Relaxed structures from a DFT study of interstitial Li at the inversion domain boundary of the type IDB* on (10-10) in AlN (P63mc)

They can include metastable forms and reference structures, such as a clean host or a free molecule. Learned potentials proposed many of the starting structures, and made any amorphous part.

A guest at one site (Al168LiN168, charge +1), relaxed in r2SCAN:
337
Lattice="9.3213 0 0 0 9.9579 0 0 0 37.7299" pbc="T T T"
Al 3.106 4.947 0.843
Al 6.219 4.945 0.844
Al 9.315 4.945 0.844
N -0.001 3.046 0.861
N 3.106 3.048 0.862
N 6.214 3.046 0.862
N 3.106 8.026 0.86
N 6.216 8.026 0.859
N 9.318 8.026 0.859
Al 3.106 9.925 0.851
Al 6.215 9.925 0.851
Al 9.319 9.925 0.851
Al 1.553 2.455 1.743
Al 4.659 2.455 1.743
Al 7.767 2.454 1.744
N 1.547 5.537 1.743
N 4.666 5.537 1.743
Al 1.549 7.437 1.738
Al 4.663 7.437 1.738
Al 7.767 7.434 1.746
N 1.553 0.558 1.759
N 4.66 0.558 1.759
N 7.767 0.555 1.762
N 7.767 5.534 1.763
N 7.767 3.044 3.549
Al 1.536 4.943 3.514
Al 4.677 4.943 3.514
Al 7.767 4.945 3.55
N 1.546 8.03 3.544
N 4.667 8.03 3.544
Al 1.548 9.929 3.542
Al 4.665 9.929 3.542
Al 7.767 9.919 3.544
N 1.554 3.044 3.555
N 4.659 3.044 3.555
N 7.767 8.017 3.556
Al 6.219 2.446 4.427
Al 9.315 2.446 4.427
Al 3.106 2.452 4.434
N 3.106 5.561 4.368
Al 0 7.426 4.434
Al 6.213 7.426 4.434
Al 3.106 7.458 4.401
N 6.215 0.549 4.455
N 9.319 0.549 4.455
N 3.106 0.555 4.458
N 0.007 5.527 4.46
N 6.206 5.527 4.46
Al 3.106 5.022 6.102
N 6.219 3.04 6.234
N 9.315 3.04 6.234
N 0.004 8.009 6.244
N 3.106 8.004 6.229
N 6.209 8.009 6.244
Al 3.106 9.896 6.24
Al 6.221 9.899 6.243
Al 9.313 9.899 6.243
N 3.106 3.085 6.263
Al 0.005 4.931 6.256
Al 6.208 4.931 6.256
N 1.554 0.519 7.118
N 4.659 0.519 7.118
N 7.767 0.533 7.12
Al 1.521 2.408 7.068
Al 4.691 2.408 7.068
Al 7.767 2.454 7.104
N 1.594 5.49 7.141
N 4.619 5.49 7.141
N 7.767 5.512 7.126
Al 1.557 7.437 7.111
Al 4.655 7.437 7.111
Al 7.767 7.434 7.111
Li 3.106 4.04 8.056
Al 1.557 0.642 9.001
Al 4.655 0.642 9.001
Al 7.767 0.645 9.001
N 1.594 2.589 8.971
N 4.619 2.589 8.971
N 7.767 2.568 8.985
Al 7.767 5.626 9.007
Al 1.521 5.671 9.044
Al 4.691 5.671 9.044
N 7.767 7.547 8.992
N 1.554 7.56 8.994
N 4.659 7.56 8.994
N 3.106 4.994 9.849
N 0.004 0.071 9.867
N 3.106 0.075 9.883
N 6.209 0.071 9.867
Al 0.005 3.149 9.856
Al 6.208 3.149 9.856
N 6.219 5.039 9.878
N 9.315 5.039 9.878
Al 3.106 8.141 9.872
Al 6.221 8.138 9.868
Al 9.313 8.138 9.868
Al 3.106 3.058 10.01
Al 3.106 0.622 11.71
Al 0 0.654 11.678
Al 6.213 0.654 11.678
N 3.106 2.518 11.744
N 0.007 2.553 11.652
N 6.206 2.553 11.652
Al 3.106 5.627 11.677
Al 6.219 5.633 11.685
Al 9.315 5.633 11.685
N 3.106 7.525 11.654
N 6.215 7.53 11.657
N 9.319 7.53 11.657
N 1.546 0.049 12.567
N 4.667 0.049 12.567
N 7.767 0.063 12.556
Al 1.536 3.136 12.598
Al 4.677 3.136 12.598
Al 7.767 3.135 12.562
N 1.554 5.035 12.556
N 4.659 5.035 12.556
N 7.767 5.035 12.563
Al 1.548 8.108 12.57
Al 4.665 8.108 12.57
Al 7.767 8.119 12.568
N 7.767 2.546 14.349
Al 1.549 0.642 14.374
Al 4.663 0.642 14.374
Al 7.767 0.645 14.366
N 1.547 2.542 14.369
N 4.666 2.542 14.369
Al 1.553 5.625 14.369
Al 4.659 5.625 14.369
Al 7.767 5.625 14.368
N 1.553 7.522 14.353
N 4.66 7.522 14.353
N 7.767 7.525 14.35
N 3.106 5.032 15.25
N 3.106 0.054 15.251
N 6.216 0.053 15.253
N 9.318 0.053 15.253
Al 3.106 3.132 15.269
Al 6.219 3.134 15.268
Al 9.315 3.134 15.268
N -0.001 5.034 15.25
N 6.214 5.034 15.25
Al 3.106 8.112 15.261
Al 6.215 8.112 15.261
Al 9.319 8.112 15.261
N 3.106 2.542 17.049
N 6.216 2.543 17.048
N 9.318 2.543 17.048
N -0.001 7.522 17.044
N 3.106 7.522 17.043
N 6.214 7.522 17.044
Al 3.106 0.643 17.057
Al 6.215 0.643 17.057
Al 9.319 0.643 17.057
Al -0.001 5.623 17.056
Al 3.106 5.622 17.055
Al 6.214 5.623 17.056
N 1.552 0.053 17.941
N 4.66 0.053 17.941
N 7.767 0.053 17.943
N 1.553 5.032 17.94
N 4.66 5.032 17.94
N 7.767 5.033 17.941
Al 1.553 8.112 17.949
Al 4.66 8.112 17.949
Al 7.767 8.112 17.95
Al 1.552 3.133 17.952
Al 4.661 3.133 17.952
Al 7.767 3.134 17.954
Al 1.553 0.644 19.743
Al 4.66 0.644 19.743
Al 7.767 0.644 19.744
N 1.553 2.543 19.736
N 4.66 2.543 19.736
N 7.767 2.543 19.738
Al 1.553 5.623 19.742
Al 4.66 5.623 19.742
Al 7.767 5.623 19.743
N 1.553 7.522 19.734
N 4.66 7.522 19.734
N 7.767 7.522 19.735
N -0.001 0.054 20.631
N 3.106 0.054 20.63
N 6.213 0.054 20.631
Al -0.001 3.134 20.638
Al 3.106 3.134 20.637
Al 6.213 3.134 20.638
N -0.001 5.033 20.63
N 3.106 5.033 20.63
N 6.213 5.033 20.63
Al -0.001 8.113 20.636
Al 3.106 8.113 20.636
Al 6.213 8.113 20.636
Al -0.001 0.644 22.431
Al 3.106 0.644 22.43
Al 6.213 0.644 22.431
N -0.001 2.545 22.425
N 3.106 2.545 22.425
N 6.213 2.545 22.425
Al -0.001 5.623 22.43
Al 3.106 5.623 22.43
Al 6.213 5.623 22.43
N -0.001 7.524 22.424
N 3.106 7.524 22.424
N 6.213 7.524 22.424
N 1.553 0.056 23.32
N 4.66 0.056 23.32
N 7.767 0.056 23.32
Al 1.553 3.139 23.319
Al 4.66 3.139 23.319
Al 7.767 3.139 23.319
N 1.553 5.036 23.319
N 4.66 5.036 23.319
N 7.767 5.036 23.32
Al 1.553 8.118 23.318
Al 4.66 8.118 23.318
Al 7.767 8.118 23.318
Al 1.553 0.651 25.122
Al 4.66 0.651 25.122
Al 7.767 0.651 25.122
N 1.553 2.541 25.111
N 4.66 2.541 25.111
N 7.767 2.541 25.111
Al 1.553 5.63 25.122
Al 4.66 5.63 25.122
Al 7.767 5.63 25.122
N 1.553 7.52 25.111
N 4.66 7.52 25.111
N 7.767 7.52 25.111
N -0.001 0.069 25.983
N 3.106 0.069 25.983
N 6.213 0.069 25.983
Al -0.001 3.127 25.979
Al 3.106 3.127 25.98
Al 6.213 3.127 25.979
N -0.001 5.047 25.983
N 3.106 5.047 25.983
N 6.213 5.047 25.983
Al -0.001 8.106 25.979
Al 3.106 8.106 25.979
Al 6.213 8.106 25.979
N -0.001 3.032 27.859
N 3.106 3.032 27.859
N 6.213 3.032 27.859
Al -0.001 4.952 27.862
Al 3.106 4.952 27.862
Al 6.213 4.952 27.862
N -0.001 8.011 27.859
N 3.106 8.011 27.859
N 6.213 8.011 27.859
Al -0.001 9.931 27.862
Al 3.106 9.931 27.862
Al 6.213 9.931 27.862
N 1.553 0.56 28.731
N 4.66 0.56 28.731
N 7.767 0.56 28.731
Al 1.553 2.45 28.72
Al 4.66 2.45 28.72
Al 7.767 2.45 28.72
N 1.553 5.539 28.73
N 4.66 5.539 28.73
N 7.767 5.539 28.73
Al 1.553 7.429 28.72
Al 4.66 7.429 28.72
Al 7.767 7.429 28.72
N 1.553 3.044 30.522
N 4.66 3.044 30.522
N 7.767 3.044 30.522
Al 1.553 4.941 30.523
Al 4.66 4.941 30.523
Al 7.767 4.941 30.523
N 1.553 8.023 30.522
N 4.66 8.023 30.522
N 7.767 8.023 30.522
Al 1.553 9.92 30.523
Al 4.66 9.92 30.523
Al 7.767 9.92 30.523
N -0.001 0.556 31.417
N 3.106 0.556 31.418
N 6.213 0.556 31.417
Al -0.001 2.456 31.411
Al 3.106 2.456 31.411
Al 6.213 2.456 31.411
N -0.001 5.535 31.416
N 3.106 5.535 31.417
N 6.213 5.535 31.416
Al -0.001 7.435 31.411
Al 3.106 7.435 31.411
Al 6.213 7.435 31.411
N -0.001 3.046 33.211
N 3.106 3.046 33.212
N 6.213 3.046 33.211
Al -0.001 4.945 33.204
Al 3.106 4.945 33.205
Al 6.213 4.945 33.204
N -0.001 8.025 33.211
N 3.106 8.025 33.211
N 6.213 8.025 33.211
Al -0.001 9.924 33.205
Al 3.106 9.924 33.206
Al 6.213 9.924 33.205
N 1.553 0.557 34.108
N 4.66 0.557 34.108
N 7.767 0.557 34.107
Al 1.553 2.457 34.099
Al 4.66 2.457 34.099
Al 7.767 2.457 34.099
N 1.553 5.536 34.106
N 4.66 5.536 34.106
N 7.767 5.536 34.104
Al 1.553 7.436 34.099
Al 4.66 7.436 34.099
Al 7.767 7.436 34.098
N 1.553 3.047 35.901
N 4.66 3.047 35.901
N 7.767 3.046 35.901
Al 1.552 4.947 35.89
Al 4.661 4.947 35.89
Al 7.767 4.946 35.887
N 1.552 8.026 35.901
N 4.66 8.026 35.901
N 7.767 8.027 35.899
Al 1.553 9.925 35.892
Al 4.66 9.925 35.892
Al 7.767 9.926 35.892
N 3.106 0.558 36.798
N 6.214 0.557 36.798
N 9.32 0.557 36.798
Al -0.001 2.456 36.786
Al 3.106 2.457 36.786
Al 6.213 2.456 36.786
N 3.106 5.537 36.793
N 6.216 5.537 36.793
N 9.318 5.537 36.793
Al 3.106 7.436 36.785
Al 6.215 7.436 36.785
Al 9.319 7.436 36.785

A guest at one site (Al168LiN168, charge +1), relaxed in r2SCAN:
337
Lattice="9.3213 0 0 0 9.9579 0 0 0 37.7299" pbc="T T T"
N 0.004 3.046 0.863
N 3.107 3.046 0.866
N 6.211 3.046 0.863
Al 0.001 4.947 0.852
Al 3.107 4.945 0.853
Al 6.213 4.947 0.852
N 0.001 8.025 0.864
N 3.107 8.024 0.865
N 6.213 8.025 0.864
Al 0 9.924 0.852
Al 3.107 9.924 0.852
Al 6.214 9.924 0.852
Al 1.556 2.456 1.749
Al 4.659 2.456 1.749
Al 7.768 2.455 1.735
Al 1.554 7.433 1.747
Al 4.661 7.433 1.747
Al 7.768 7.436 1.746
N 1.554 0.556 1.761
N 4.661 0.556 1.761
N 7.768 0.556 1.761
N 1.555 5.533 1.763
N 4.66 5.533 1.763
N 7.768 5.538 1.755
N 7.768 3.049 3.534
Al 1.554 4.944 3.546
Al 4.661 4.944 3.546
Al 7.768 4.952 3.535
Al 1.552 9.921 3.539
Al 4.663 9.921 3.539
Al 7.768 9.925 3.545
N 1.557 3.042 3.564
N 4.657 3.042 3.564
N 1.557 8.021 3.556
N 4.658 8.021 3.556
N 7.768 8.028 3.554
N 3.107 0.55 4.447
Al 3.107 2.445 4.449
Al 6.225 2.452 4.411
Al 9.311 2.452 4.411
N 6.216 5.541 4.444
N 9.32 5.541 4.444
Al 0 7.436 4.432
Al 3.107 7.416 4.432
Al 6.215 7.436 4.432
N 0.003 0.556 4.456
N 6.212 0.556 4.456
N 3.107 5.517 4.464
N 6.261 3.077 6.207
N 9.275 3.077 6.207
Al 6.23 4.968 6.231
Al 9.306 4.968 6.231
N 0.004 8.032 6.245
N 3.107 8.012 6.243
N 6.211 8.032 6.245
Al 0.005 9.919 6.244
Al 3.107 9.882 6.204
Al 6.21 9.919 6.244
N 3.107 3.017 6.297
Al 3.107 4.932 6.259
N 7.768 0.544 7.122
N 1.571 0.571 7.132
N 4.644 0.571 7.132
Al 1.447 2.532 7.072
Al 4.767 2.532 7.072
Al 7.768 2.463 7.107
N 1.548 5.505 7.123
N 4.667 5.505 7.123
N 7.768 5.534 7.116
Al 1.55 7.43 7.107
Al 4.665 7.43 7.107
Al 7.768 7.45 7.115
Li 3.107 1.551 8.055
Al 1.448 0.569 9.04
Al 4.767 0.569 9.04
Al 7.768 0.638 9.004
N 1.571 2.531 8.979
N 4.644 2.531 8.979
N 7.768 2.558 8.989
Al 1.55 5.629 9.005
Al 4.665 5.629 9.005
Al 7.768 5.609 8.996
N 7.768 7.525 8.995
N 1.548 7.554 8.988
N 4.667 7.554 8.988
N 3.107 0.084 9.814
N 6.261 0.025 9.904
N 9.275 0.025 9.904
Al 0.005 3.141 9.867
Al 6.21 3.141 9.867
Al 3.107 3.178 9.907
N 0.004 5.027 9.866
N 3.107 5.048 9.868
N 6.211 5.027 9.866
Al 3.107 8.128 9.853
Al 6.23 8.091 9.88
Al 9.306 8.091 9.88
N 3.107 7.543 11.647
Al 6.225 0.65 11.7
Al 9.311 0.65 11.7
Al 3.107 0.657 11.663
N 0.003 2.545 11.655
N 6.212 2.545 11.655
N 3.107 2.552 11.665
Al 0 5.624 11.679
Al 3.107 5.644 11.68
Al 6.215 5.624 11.679
N 6.216 7.519 11.667
N 9.32 7.519 11.667
N 1.558 0.06 12.547
N 4.657 0.06 12.547
N 7.768 0.053 12.577
Al 1.552 3.139 12.573
Al 4.663 3.139 12.573
Al 7.768 3.135 12.566
N 1.557 5.038 12.555
N 4.658 5.038 12.555
N 7.768 5.032 12.557
Al 1.554 8.115 12.565
Al 4.661 8.115 12.565
Al 7.768 8.108 12.576
N 7.768 2.546 14.35
N 1.555 7.527 14.348
N 4.66 7.527 14.348
Al 1.556 0.646 14.362
Al 4.659 0.646 14.362
Al 7.768 0.647 14.377
N 1.554 2.545 14.35
N 4.661 2.545 14.35
Al 1.554 5.627 14.364
Al 4.661 5.627 14.364
Al 7.768 5.623 14.365
N 7.768 7.522 14.356
N 0.004 0.055 15.248
N 3.108 0.056 15.246
N 6.211 0.055 15.248
N 0.002 5.035 15.247
N 3.108 5.036 15.246
N 6.214 5.035 15.247
Al 0 3.135 15.259
Al 3.108 3.136 15.259
Al 6.215 3.135 15.259
Al 0.002 8.113 15.26
Al 3.108 8.115 15.258
Al 6.214 8.113 15.26
N 0 2.545 17.041
N 3.108 2.545 17.041
N 6.215 2.545 17.041
N 0.001 7.524 17.042
N 3.108 7.524 17.041
N 6.214 7.524 17.042
Al 0.002 0.645 17.053
Al 3.108 0.645 17.052
Al 6.213 0.645 17.053
Al 0.001 5.624 17.052
Al 3.108 5.625 17.052
Al 6.214 5.624 17.052
N 1.555 0.055 17.938
N 4.66 0.055 17.938
N 7.768 0.055 17.937
Al 1.554 3.135 17.947
Al 4.661 3.135 17.947
Al 7.768 3.135 17.947
N 1.554 5.034 17.937
N 4.661 5.034 17.937
N 7.768 5.034 17.937
Al 1.554 8.114 17.947
Al 4.661 8.114 17.947
Al 7.768 8.113 17.947
Al 1.554 0.645 19.74
Al 4.661 0.645 19.74
Al 7.768 0.645 19.739
N 1.554 2.545 19.732
N 4.661 2.545 19.732
N 7.768 2.545 19.732
Al 1.554 5.624 19.74
Al 4.661 5.624 19.74
Al 7.768 5.624 19.739
N 1.554 7.524 19.732
N 4.661 7.524 19.732
N 7.768 7.524 19.732
N 0 0.056 20.628
N 3.108 0.056 20.628
N 6.215 0.056 20.628
Al 0 3.135 20.634
Al 3.108 3.136 20.634
Al 6.215 3.135 20.634
N 0 5.035 20.628
N 3.108 5.035 20.628
N 6.215 5.035 20.628
Al 0 8.114 20.634
Al 3.108 8.114 20.634
Al 6.215 8.114 20.634
Al 0 0.645 22.428
Al 3.108 0.645 22.429
Al 6.215 0.645 22.428
N 0 2.546 22.422
N 3.108 2.546 22.422
N 6.215 2.546 22.422
Al 0 5.624 22.428
Al 3.108 5.624 22.428
Al 6.215 5.624 22.428
N 0 7.525 22.422
N 3.108 7.525 22.423
N 6.215 7.525 22.422
N 1.554 0.058 23.318
N 4.661 0.058 23.318
N 7.768 0.058 23.318
Al 1.554 3.14 23.317
Al 4.661 3.14 23.317
Al 7.768 3.14 23.317
N 1.554 5.037 23.318
N 4.661 5.037 23.318
N 7.768 5.037 23.318
Al 1.554 8.119 23.317
Al 4.661 8.119 23.317
Al 7.768 8.119 23.317
Al 1.554 0.652 25.121
Al 4.661 0.652 25.121
Al 7.768 0.652 25.121
N 1.554 2.542 25.11
N 4.661 2.542 25.11
N 7.768 2.542 25.11
Al 1.554 5.631 25.121
Al 4.661 5.631 25.121
Al 7.768 5.631 25.121
N 1.554 7.52 25.11
N 4.661 7.52 25.11
N 7.768 7.52 25.11
N 0 0.069 25.982
N 3.108 0.069 25.982
N 6.215 0.069 25.982
Al 0 3.128 25.979
Al 3.108 3.128 25.979
Al 6.215 3.128 25.979
N 0 5.048 25.982
N 3.108 5.048 25.982
N 6.215 5.048 25.982
Al 0 8.107 25.979
Al 3.108 8.107 25.979
Al 6.215 8.107 25.979
N 0 3.033 27.859
N 3.107 3.033 27.859
N 6.215 3.033 27.859
Al 0 4.953 27.862
Al 3.107 4.953 27.862
Al 6.215 4.953 27.862
N 0 8.011 27.859
N 3.107 8.011 27.859
N 6.215 8.011 27.859
Al 0 9.932 27.862
Al 3.107 9.932 27.862
Al 6.215 9.932 27.862
N 1.554 0.56 28.731
N 4.661 0.56 28.731
N 7.768 0.56 28.731
Al 1.554 2.45 28.72
Al 4.661 2.45 28.72
Al 7.768 2.45 28.72
N 1.554 5.539 28.731
N 4.661 5.539 28.731
N 7.768 5.539 28.731
Al 1.554 7.429 28.72
Al 4.661 7.429 28.72
Al 7.768 7.429 28.72
N 1.554 3.044 30.523
N 4.661 3.044 30.523
N 7.768 3.044 30.523
Al 1.554 4.941 30.524
Al 4.661 4.941 30.524
Al 7.768 4.941 30.524
N 1.554 8.023 30.523
N 4.661 8.023 30.523
N 7.768 8.023 30.523
Al 1.554 9.92 30.524
Al 4.661 9.92 30.524
Al 7.768 9.92 30.524
N 0 0.556 31.419
N 3.107 0.556 31.419
N 6.215 0.556 31.419
Al 0 2.456 31.413
Al 3.107 2.456 31.412
Al 6.215 2.456 31.413
N 0 5.535 31.419
N 3.107 5.535 31.418
N 6.215 5.535 31.419
Al 0 7.435 31.413
Al 3.107 7.435 31.413
Al 6.215 7.435 31.413
N 0 3.046 33.213
N 3.107 3.046 33.213
N 6.215 3.046 33.213
Al 0 4.945 33.207
Al 3.107 4.945 33.207
Al 6.214 4.945 33.207
N 0 8.025 33.213
N 3.107 8.025 33.213
N 6.215 8.025 33.213
Al 0 9.924 33.207
Al 3.107 9.924 33.207
Al 6.215 9.924 33.207
N 1.554 0.557 34.109
N 4.661 0.557 34.109
N 7.768 0.557 34.109
Al 1.554 2.457 34.101
Al 4.661 2.457 34.101
Al 7.768 2.457 34.101
N 1.554 5.536 34.109
N 4.661 5.536 34.109
N 7.768 5.536 34.109
Al 1.554 7.436 34.101
Al 4.661 7.436 34.101
Al 7.768 7.436 34.102
N 1.555 3.047 35.903
N 4.66 3.047 35.903
N 7.768 3.047 35.904
Al 1.554 4.946 35.894
Al 4.66 4.946 35.894
Al 7.768 4.946 35.894
N 1.554 8.025 35.904
N 4.661 8.025 35.904
N 7.768 8.025 35.904
Al 1.554 9.925 35.894
Al 4.661 9.925 35.894
Al 7.768 9.925 35.894
N 0 0.557 36.8
N 3.107 0.557 36.8
N 6.214 0.557 36.8
Al 0.002 2.457 36.788
Al 3.107 2.456 36.789
Al 6.213 2.457 36.788
N 0.001 5.536 36.799
N 3.107 5.535 36.801
N 6.214 5.536 36.799
Al 0.001 7.436 36.789
Al 3.107 7.435 36.789
Al 6.214 7.435 36.789

A guest at one site (Al168LiN168, charge +1), relaxed in r2SCAN:
337
Lattice="9.3213 0 0 0 9.9579 0 0 0 37.7299" pbc="T T T"
N 0 3.04 0.865
N 3.107 3.04 0.865
N 6.214 3.04 0.865
Al 0 4.939 0.864
Al 3.107 4.939 0.864
Al 6.214 4.939 0.864
N 0 8.019 0.865
N 3.107 8.019 0.865
N 6.214 8.019 0.865
Al 0 9.918 0.864
Al 3.107 9.918 0.864
Al 6.214 9.918 0.864
N 1.554 0.55 1.76
N 4.661 0.55 1.76
N 7.768 0.55 1.76
Al 1.554 2.449 1.758
Al 4.661 2.449 1.758
Al 7.768 2.449 1.758
N 1.554 5.529 1.761
N 4.661 5.529 1.761
N 7.768 5.529 1.761
Al 1.554 7.428 1.758
Al 4.661 7.428 1.758
Al 7.768 7.428 1.758
N 1.554 3.038 3.555
N 4.661 3.038 3.555
N 7.768 3.038 3.555
Al 1.554 4.939 3.552
Al 4.661 4.939 3.552
Al 7.768 4.939 3.552
N 1.554 8.017 3.555
N 4.661 8.017 3.555
N 7.768 8.017 3.555
Al 1.554 9.918 3.552
Al 4.661 9.918 3.552
Al 7.768 9.918 3.552
Al 0 2.445 4.44
Al 3.107 2.445 4.44
Al 6.214 2.445 4.44
Al 0 7.424 4.44
Al 3.107 7.424 4.44
Al 6.214 7.424 4.44
N 0 0.548 4.45
N 3.107 0.548 4.45
N 6.214 0.548 4.45
N 0 5.527 4.451
N 3.107 5.527 4.451
N 6.214 5.527 4.451
N 0 3.043 6.242
N 3.107 3.043 6.242
N 6.214 3.043 6.242
Al 0 4.932 6.244
Al 3.107 4.932 6.245
Al 6.214 4.932 6.244
N 0 8.022 6.242
N 3.107 8.022 6.242
N 6.214 8.022 6.242
Al 0 9.911 6.244
Al 3.107 9.911 6.244
Al 6.214 9.911 6.244
N 1.554 0.536 7.114
N 4.661 0.536 7.114
N 7.768 0.537 7.113
Al 1.554 2.457 7.102
Al 4.661 2.457 7.102
Al 7.768 2.457 7.101
N 1.554 5.514 7.115
N 4.661 5.514 7.115
N 7.768 5.514 7.115
Al 1.554 7.435 7.102
Al 4.661 7.435 7.102
Al 7.768 7.435 7.101
Al 1.553 0.634 8.985
Al 4.661 0.634 8.985
Al 7.768 0.634 8.983
N 1.554 2.554 8.99
N 4.661 2.554 8.99
N 7.768 2.554 8.99
Al 1.554 5.613 8.987
Al 4.661 5.613 8.987
Al 7.768 5.613 8.986
N 1.554 7.533 8.99
N 4.661 7.533 8.99
N 7.768 7.532 8.989
Al 0.001 3.139 9.842
Al 3.107 3.139 9.843
Al 6.214 3.139 9.843
Al -0.001 8.117 9.841
Al 3.107 8.117 9.842
Al 6.215 8.117 9.841
N 3.107 0.049 9.861
N 6.216 0.049 9.861
N 9.32 0.049 9.861
N 0 5.028 9.864
N 3.107 5.028 9.865
N 6.214 5.028 9.864
Al 3.107 0.651 11.643
Al 6.217 0.653 11.643
Al 9.318 0.653 11.643
Al 0 5.631 11.648
Al 3.107 5.631 11.649
Al 6.215 5.631 11.648
N 0.001 2.55 11.656
N 3.107 2.548 11.656
N 6.213 2.55 11.656
N 3.107 7.528 11.654
N 6.216 7.527 11.653
N 9.32 7.527 11.653
N 1.55 0.06 12.541
N 4.665 0.06 12.541
Al 1.555 3.14 12.538
Al 4.659 3.14 12.538
Al 7.768 3.141 12.533
Al 1.552 8.116 12.532
Al 4.663 8.116 12.532
Al 7.768 8.118 12.536
N 7.768 0.062 12.552
N 1.554 5.039 12.553
N 4.66 5.039 12.553
N 7.768 5.041 12.552
Al 1.542 0.657 14.314
Al 4.673 0.657 14.314
Al 7.768 0.655 14.334
N 7.768 2.555 14.34
Al 1.551 5.63 14.334
Al 4.664 5.63 14.334
Al 7.768 5.639 14.332
N 1.549 7.528 14.341
N 4.666 7.528 14.341
N 7.768 7.538 14.346
N 1.556 2.555 14.353
N 4.658 2.555 14.353
N 3.107 0.046 15.186
N 0.004 0.072 15.246
N 6.211 0.072 15.246
Al 3.107 3.145 15.241
Al 6.221 3.151 15.222
Al 9.315 3.151 15.222
N 6.216 5.05 15.245
N 9.32 5.05 15.245
Al 0 8.128 15.23
Al 3.107 8.104 15.208
Al 6.215 8.128 15.23
N 3.107 5.044 15.253
Al 3.107 0.58 16.93
Al -0.001 0.665 17.03
Al 6.216 0.665 17.03
N 6.226 2.565 17.027
N 9.31 2.565 17.027
Al 3.107 5.66 17.027
Al 6.224 5.658 17.024
Al 9.313 5.658 17.024
N 0 7.554 17.038
N 3.107 7.561 17.031
N 6.214 7.554 17.038
N 3.107 2.536 17.072
N 1.573 0.092 17.948
N 4.642 0.092 17.948
N 7.768 0.077 17.943
Al 1.498 3.206 17.898
Al 4.716 3.206 17.898
Al 7.768 3.157 17.928
N 1.551 5.078 17.934
N 4.664 5.078 17.934
N 7.768 5.054 17.932
Al 1.552 8.132 17.932
Al 4.663 8.132 17.932
Al 7.768 8.132 17.936
Li 3.107 1.764 18.829
Al 7.768 0.659 19.735
N 1.583 2.535 19.711
N 4.632 2.535 19.711
N 7.768 2.558 19.725
Al 7.768 5.626 19.729
Al 1.55 5.657 19.735
Al 4.665 5.657 19.735
N 7.768 7.524 19.727
N 1.55 7.558 19.732
N 4.665 7.558 19.732
Al 1.471 0.578 19.785
Al 4.744 0.578 19.785
N 3.107 0.088 20.609
Al 0.007 3.144 20.629
Al 6.208 3.144 20.629
N 0.007 5.041 20.623
N 6.208 5.041 20.623
N 3.108 5.074 20.632
Al 3.108 8.129 20.637
Al 6.231 8.1 20.647
Al 9.305 8.1 20.647
N 6.254 0.044 20.66
N 9.282 0.044 20.66
Al 3.108 3.203 20.699
Al 3.108 0.658 22.438
N 0.005 2.551 22.415
N 3.108 2.559 22.44
N 6.21 2.551 22.415
Al 0 5.625 22.436
Al 3.108 5.648 22.447
Al 6.215 5.625 22.436
N 3.108 7.545 22.422
N 6.216 7.524 22.429
N 9.32 7.524 22.429
Al 6.224 0.651 22.458
Al 9.313 0.651 22.458
N 1.555 0.064 23.318
N 4.66 0.064 23.318
N 7.768 0.058 23.338
Al 1.549 3.147 23.337
Al 4.666 3.147 23.337
Al 7.768 3.142 23.322
N 1.555 5.043 23.32
N 4.66 5.043 23.32
N 7.768 5.036 23.317
Al 1.552 8.124 23.329
Al 4.663 8.124 23.329
Al 7.768 8.116 23.335
Al 1.554 0.65 25.137
Al 4.661 0.65 25.137
Al 7.768 0.65 25.145
N 1.553 2.54 25.114
N 4.663 2.54 25.114
N 7.768 2.54 25.107
Al 1.553 5.631 25.136
Al 4.662 5.631 25.136
Al 7.768 5.627 25.133
N 1.554 7.521 25.111
N 4.661 7.521 25.111
N 7.768 7.516 25.116
N 0.002 0.064 25.988
N 3.108 0.065 25.986
N 6.213 0.065 25.988
Al 3.108 3.125 25.993
Al 6.216 3.124 25.992
Al 9.32 3.124 25.992
N 0.001 5.043 25.985
N 3.108 5.045 25.985
N 6.215 5.043 25.985
Al 0.001 8.102 25.993
Al 3.108 8.104 25.992
Al 6.215 8.102 25.993
N 0 3.025 27.861
N 3.108 3.025 27.861
N 6.215 3.025 27.861
Al 0 4.946 27.876
Al 3.108 4.946 27.877
Al 6.215 4.946 27.876
N 0.001 8.003 27.862
N 3.108 8.004 27.861
N 6.214 8.003 27.862
Al 0.001 9.923 27.879
Al 3.108 9.924 27.877
Al 6.214 9.923 27.879
N 1.554 0.553 28.735
N 4.661 0.553 28.735
N 7.768 0.553 28.735
Al 1.554 2.443 28.734
Al 4.661 2.443 28.734
Al 7.768 2.442 28.735
N 1.554 5.532 28.734
N 4.661 5.532 28.734
N 7.768 5.532 28.734
Al 1.554 7.421 28.734
Al 4.661 7.421 28.734
Al 7.768 7.421 28.735
N 1.554 3.037 30.525
N 4.661 3.037 30.525
N 7.768 3.037 30.525
Al 1.554 4.934 30.538
Al 4.661 4.934 30.538
Al 7.768 4.934 30.539
N 1.554 8.016 30.525
N 4.661 8.016 30.525
N 7.768 8.016 30.525
Al 1.554 9.913 30.539
Al 4.661 9.913 30.539
Al 7.768 9.913 30.539
N 0 0.548 31.421
N 3.108 0.549 31.422
N 6.215 0.548 31.421
Al 0 2.449 31.426
Al 3.108 2.449 31.426
Al 6.215 2.449 31.426
N 0 5.527 31.421
N 3.108 5.527 31.421
N 6.215 5.527 31.421
Al 0 7.428 31.426
Al 3.108 7.428 31.427
Al 6.215 7.428 31.426
N 0 3.039 33.215
N 3.107 3.039 33.215
N 6.215 3.039 33.215
Al 0 4.938 33.221
Al 3.107 4.938 33.221
Al 6.215 4.938 33.221
N 0 8.018 33.215
N 3.107 8.018 33.215
N 6.215 8.018 33.215
Al 0 9.917 33.221
Al 3.107 9.917 33.221
Al 6.215 9.917 33.221
N 1.554 0.55 34.111
N 4.661 0.55 34.111
N 7.768 0.55 34.111
Al 1.554 2.45 34.115
Al 4.661 2.45 34.115
Al 7.768 2.45 34.115
N 1.554 5.529 34.111
N 4.661 5.529 34.111
N 7.768 5.529 34.111
Al 1.554 7.429 34.115
Al 4.661 7.429 34.115
Al 7.768 7.429 34.115
N 1.554 3.04 35.905
N 4.661 3.04 35.905
N 7.768 3.04 35.905
Al 1.554 4.939 35.907
Al 4.661 4.939 35.907
Al 7.768 4.939 35.907
N 1.554 8.019 35.905
N 4.661 8.019 35.905
N 7.768 8.019 35.905
Al 1.554 9.918 35.907
Al 4.661 9.918 35.907
Al 7.768 9.918 35.907
N 0 0.55 36.801
N 3.107 0.55 36.801
N 6.215 0.55 36.801
Al 0 2.45 36.802
Al 3.107 2.45 36.802
Al 6.215 2.45 36.802
N 0 5.529 36.801
N 3.107 5.529 36.801
N 6.215 5.529 36.801
Al 0 7.429 36.802
Al 3.107 7.429 36.802
Al 6.215 7.429 36.802
